Relaxed structures from a DFT study of Au on Si's site in Si3N4 (P63/m)

They can include metastable forms and reference structures, such as a clean host or a free molecule. Learned potentials proposed many of the starting structures, and made any amorphous part.

A periodic cell (AuN96Si71, charge -1), relaxed in HSE06:
168
Lattice="0 -13.173 0 11.4082 -6.5865 0 -3.8027 6.5865 11.6245" pbc="T T T"
Au 11.194 -17.153 0.515
N 8.626 -15.346 0.723
Si 5.391 -14.694 0.728
Si 10.016 -14.3 0.713
N 5.219 -12.969 0.724
N 9.001 -11.185 0.721
Si 7.414 -10.502 0.717
N 4.839 -8.78 0.729
N 7.606 -8.787 0.722
N 0.075 -8.591 0.675
Si 1.673 -8.062 0.724
Si 9.19 -8.091 0.723
Si 6.228 -7.747 0.732
N 8.952 -6.38 0.712
N 1.468 -6.336 0.734
N 5.108 -4.642 0.745
Si 3.556 -3.886 0.743
N 3.791 -2.175 0.735
N 1.013 -2.148 0.73
Si 2.418 -1.119 0.736
N 1.685 -11.049 0.783
Si 7.821 -15.871 2.177
N 6.229 -15.154 2.176
N 2.401 -13.363 2.202
N 9.985 -13.369 2.179
Si 5.224 -12.031 2.184
Si 2.284 -11.624 2.245
Si 9.825 -11.647 2.175
N 6.628 -11.028 2.161
Si 4.042 -9.262 2.195
N 2.478 -8.522 2.191
N 10.029 -8.539 2.182
N 6.179 -6.8 2.183
Si 8.934 -5.462 2.221
Si 1.383 -5.416 2.193
Si 5.979 -5.074 2.182
N 0.002 -4.377 2.178
N 2.762 -4.373 2.203
N 7.556 -4.401 2.174
Si 0.206 -2.657 2.182
N 3.883 -10.976 2.258
N 10.29 -17.722 2.408
N 8.613 -15.342 3.632
Si 5.401 -14.705 3.632
Si 10.034 -14.345 3.622
N 5.231 -12.984 3.631
N 8.997 -11.198 3.629
Si 7.405 -10.517 3.614
N -0.002 -8.804 3.626
N 7.596 -8.81 3.622
Si 1.587 -8.121 3.624
Si 9.177 -8.125 3.645
Si 6.237 -7.743 3.641
N 1.403 -6.385 3.632
N 5.158 -4.624 3.642
Si 3.584 -3.902 3.648
N 1.016 -2.166 3.638
N 3.802 -2.19 3.649
Si 2.422 -1.147 3.645
N 1.409 -11.177 3.672
Si -0.223 -10.543 3.656
N 4.838 -8.761 3.651
N 8.89 -6.437 3.679
Si 5.186 -12.028 5.079
Si 2.217 -11.645 5.116
N 3.814 -10.98 5.115
N 6.595 -11.02 5.051
Si 4.017 -9.262 5.092
N 2.429 -8.557 5.086
N -1.402 -6.799 5.078
N 6.186 -6.793 5.092
Si 1.381 -5.44 5.086
Si 8.986 -5.443 5.093
Si -1.578 -5.074 5.077
Si 6.015 -5.068 5.085
N 0.009 -4.393 5.08
N 2.778 -4.412 5.095
N 7.606 -4.392 5.091
Si 0.21 -2.676 5.087
Si 7.818 -2.679 5.084
N -1.376 -1.978 5.092
N 6.227 -1.986 5.087
N 2.395 -0.202 5.101
N -1.009 2.148 5.144
N 8.62 -15.341 6.539
N 5.202 -12.979 6.525
N 8.994 -11.2 6.519
Si 7.404 -10.509 6.489
N -0.004 -8.786 6.547
N 4.817 -8.76 6.546
N 7.603 -8.788 6.517
Si 1.587 -8.116 6.536
Si 9.192 -8.109 6.543
Si -1.38 -7.742 6.536
Si 6.223 -7.744 6.539
N 1.404 -6.389 6.538
N 5.176 -4.614 6.536
Si 3.589 -3.916 6.543
N 1.016 -2.176 6.54
N 3.797 -2.201 6.548
Si 5.39 -1.527 6.535
Si 2.419 -1.154 6.547
N 1.38 -11.196 6.567
Si -0.213 -10.506 6.566
N 9.004 -6.388 6.558
N 6.602 -11.027 7.904
Si 5.184 -12.025 7.98
N 3.804 -10.977 8.012
Si 4.007 -9.261 7.995
N 2.415 -8.57 7.99
N -1.413 -6.786 7.987
N 6.19 -6.787 7.986
Si 1.372 -5.437 7.988
Si -1.601 -5.06 7.988
Si 6.016 -5.063 7.984
N -0.004 -4.392 7.981
N 2.781 -4.426 7.989
N 7.606 -4.388 7.994
Si 0.207 -2.675 7.991
Si 7.817 -2.672 7.991
N -1.378 -1.97 7.997
N 6.228 -1.979 7.986
N 2.385 -0.204 7.997
Si -2.427 1.152 8.001
Si 2.21 1.522 8.014
N -1.036 2.186 8.012
Si 7.36 -10.494 9.377
N -0.009 -8.766 9.449
N 7.59 -8.774 9.413
N 4.786 -8.729 9.442
Si 1.59 -8.11 9.445
Si -1.388 -7.72 9.45
Si 6.207 -7.735 9.44
N 1.418 -6.388 9.438
N -2.434 -4.603 9.444
N 5.185 -4.599 9.431
Si 3.59 -3.926 9.438
N 1.032 -2.178 9.431
N 3.789 -2.218 9.448
Si 5.376 -1.546 9.433
Si 2.426 -1.157 9.443
N 5.109 0.151 9.401
N 1.333 1.96 9.449
N -2.789 4.427 9.445
Si -2.22 -1.521 9.453
N -2.401 0.21 9.458
Si -0.233 2.695 9.453
N 6.258 -10.967 10.552
N 0.063 -4.386 10.843
Si 5.026 1.117 10.848
N 3.69 -10.977 10.919
Si 4.003 -9.278 10.896
N 2.417 -8.555 10.901
N -1.418 -6.762 10.901
N 6.157 -6.768 10.881
Si 1.41 -5.442 10.89
Si -1.539 -5.018 10.896
Si 6.015 -5.049 10.886
N 2.816 -4.437 10.896
N 7.605 -4.376 10.897
Si 0.238 -2.673 10.889
Si 7.813 -2.658 10.9
N 6.225 -1.962 10.893
N -1.328 -1.94 10.883
N 2.371 -0.212 10.901
Si -2.422 1.174 10.901
Si 2.13 1.51 10.915
N -1.042 2.216 10.904

A periodic cell (AuN96Si71, charge -2, net moment 1 μB), relaxed in HSE06:
168
Lattice="0 -13.173 0 11.4082 -6.5865 0 -3.8027 6.5865 11.6245" pbc="T T T"
Au 11.156 -17.219 0.64
N 8.597 -15.324 0.723
Si 5.396 -14.699 0.722
Si 2.424 -14.293 0.727
Si 10.01 -14.301 0.719
N 5.224 -12.971 0.719
N 1.723 -11.152 0.741
N 9.006 -11.175 0.716
Si 7.418 -10.5 0.713
N 4.833 -8.79 0.725
N 7.606 -8.785 0.72
N 0.035 -8.566 0.716
Si 1.621 -8.076 0.724
Si 9.19 -8.08 0.723
Si 6.219 -7.754 0.727
N 8.96 -6.371 0.719
N 1.488 -6.329 0.729
N 5.095 -4.655 0.734
Si 3.554 -3.887 0.736
N 3.795 -2.181 0.73
N 1.013 -2.146 0.724
Si 7.82 -15.875 2.174
N 6.22 -15.159 2.176
N 2.419 -13.382 2.204
N 9.954 -13.355 2.186
Si 5.223 -12.031 2.181
Si 2.284 -11.639 2.209
Si 9.821 -11.641 2.174
N 6.633 -11.031 2.157
Si 4.029 -9.268 2.19
N 2.464 -8.532 2.184
N 10.028 -8.54 2.18
N 6.168 -6.805 2.178
Si 1.385 -5.416 2.182
Si 8.906 -5.443 2.225
Si 5.957 -5.081 2.175
N 0.002 -4.376 2.175
N 2.759 -4.365 2.201
N 7.519 -4.402 2.167
Si 0.207 -2.657 2.176
N 3.888 -10.978 2.273
N 10.157 -17.596 2.492
N 8.591 -15.318 3.635
Si 5.399 -14.706 3.63
Si 10.022 -14.336 3.618
N 5.235 -12.985 3.631
N 8.999 -11.182 3.629
Si 7.403 -10.515 3.611
N 4.83 -8.759 3.646
N 7.592 -8.808 3.617
Si 1.584 -8.119 3.618
Si 9.175 -8.124 3.64
Si 6.23 -7.745 3.637
N 1.409 -6.381 3.626
N 5.146 -4.636 3.641
Si 3.58 -3.902 3.647
N 1.015 -2.167 3.635
Si 2.424 -1.153 3.642
N 1.395 -11.193 3.651
Si -0.229 -10.521 3.666
N -0.005 -8.786 3.654
N 8.894 -6.438 3.675
N 3.803 -2.195 3.657
N 6.593 -11.018 5.048
Si 5.184 -12.028 5.078
Si 2.209 -11.647 5.099
N 3.808 -10.982 5.111
Si 4.014 -9.265 5.087
N 2.428 -8.558 5.08
N -1.406 -6.794 5.078
N 6.186 -6.794 5.088
Si 1.38 -5.441 5.08
Si 8.995 -5.437 5.086
Si -1.579 -5.07 5.073
Si 6.016 -5.069 5.08
N 0.009 -4.393 5.073
N 2.775 -4.411 5.095
N 7.607 -4.391 5.084
Si 0.209 -2.676 5.083
Si 7.813 -2.675 5.08
N -1.375 -1.976 5.088
N 6.219 -1.991 5.089
N 2.394 -0.205 5.097
N -0.998 2.145 5.162
N 8.617 -15.341 6.535
N 5.203 -12.977 6.525
N 8.998 -11.197 6.513
Si 7.405 -10.51 6.489
N -0.004 -8.789 6.548
N 4.818 -8.76 6.539
N 7.604 -8.788 6.508
Si 1.587 -8.12 6.53
Si 9.193 -8.108 6.541
Si -1.38 -7.744 6.529
Si 6.225 -7.746 6.536
N 1.407 -6.392 6.531
N 5.177 -4.617 6.532
Si 3.59 -3.917 6.54
N 1.016 -2.177 6.535
N 3.795 -2.202 6.549
Si 5.387 -1.524 6.535
Si 2.418 -1.154 6.544
N 1.387 -11.198 6.564
Si -0.206 -10.509 6.573
N 9.004 -6.387 6.552
N 6.613 -11.03 7.899
Si 5.198 -12.022 7.989
N 3.811 -10.977 8.008
Si 4.011 -9.261 7.992
N 2.417 -8.576 7.98
N -1.407 -6.792 7.978
N 6.193 -6.79 7.983
Si 1.374 -5.442 7.984
Si -1.599 -5.064 7.982
Si 6.018 -5.068 7.98
N 0 -4.396 7.964
N 2.784 -4.43 7.986
N 7.607 -4.39 7.986
Si 0.206 -2.678 7.988
Si 7.814 -2.674 7.986
N -1.377 -1.968 7.993
N 6.225 -1.982 7.985
N 2.383 -0.207 7.993
Si -2.425 1.149 7.998
Si 2.22 1.52 8.009
N -1.032 2.179 8.014
Si 7.371 -10.509 9.396
N 0 -8.778 9.432
N 7.596 -8.777 9.405
N 4.779 -8.717 9.435
Si 1.597 -8.119 9.44
Si -1.379 -7.736 9.436
Si 6.212 -7.743 9.445
N 1.431 -6.396 9.43
N -2.42 -4.612 9.431
N 5.189 -4.596 9.425
Si 3.593 -3.93 9.435
N 1.025 -2.175 9.428
N 3.785 -2.223 9.445
Si 5.37 -1.543 9.432
Si 2.423 -1.159 9.441
N 5.094 0.144 9.398
N 1.339 1.951 9.445
N -2.79 4.422 9.437
Si -2.222 -1.526 9.455
N -2.398 0.209 9.455
Si -0.225 2.687 9.451
N 6.269 -10.957 10.525
N 0.077 -4.391 10.805
Si 5.069 1.139 10.843
N 3.695 -10.987 10.919
Si 4.016 -9.29 10.895
N 2.417 -8.569 10.894
N -1.389 -6.791 10.877
N 6.147 -6.765 10.877
Si 1.415 -5.444 10.882
Si 6.016 -5.053 10.882
Si -1.529 -5.046 10.885
N 2.825 -4.443 10.893
N 7.607 -4.375 10.89
Si 0.224 -2.681 10.885
Si 7.812 -2.657 10.895
N 6.224 -1.959 10.891
N -1.341 -1.946 10.888
N 2.362 -0.22 10.899
Si -2.419 1.171 10.9
Si 2.139 1.504 10.912
N -1.044 2.222 10.896
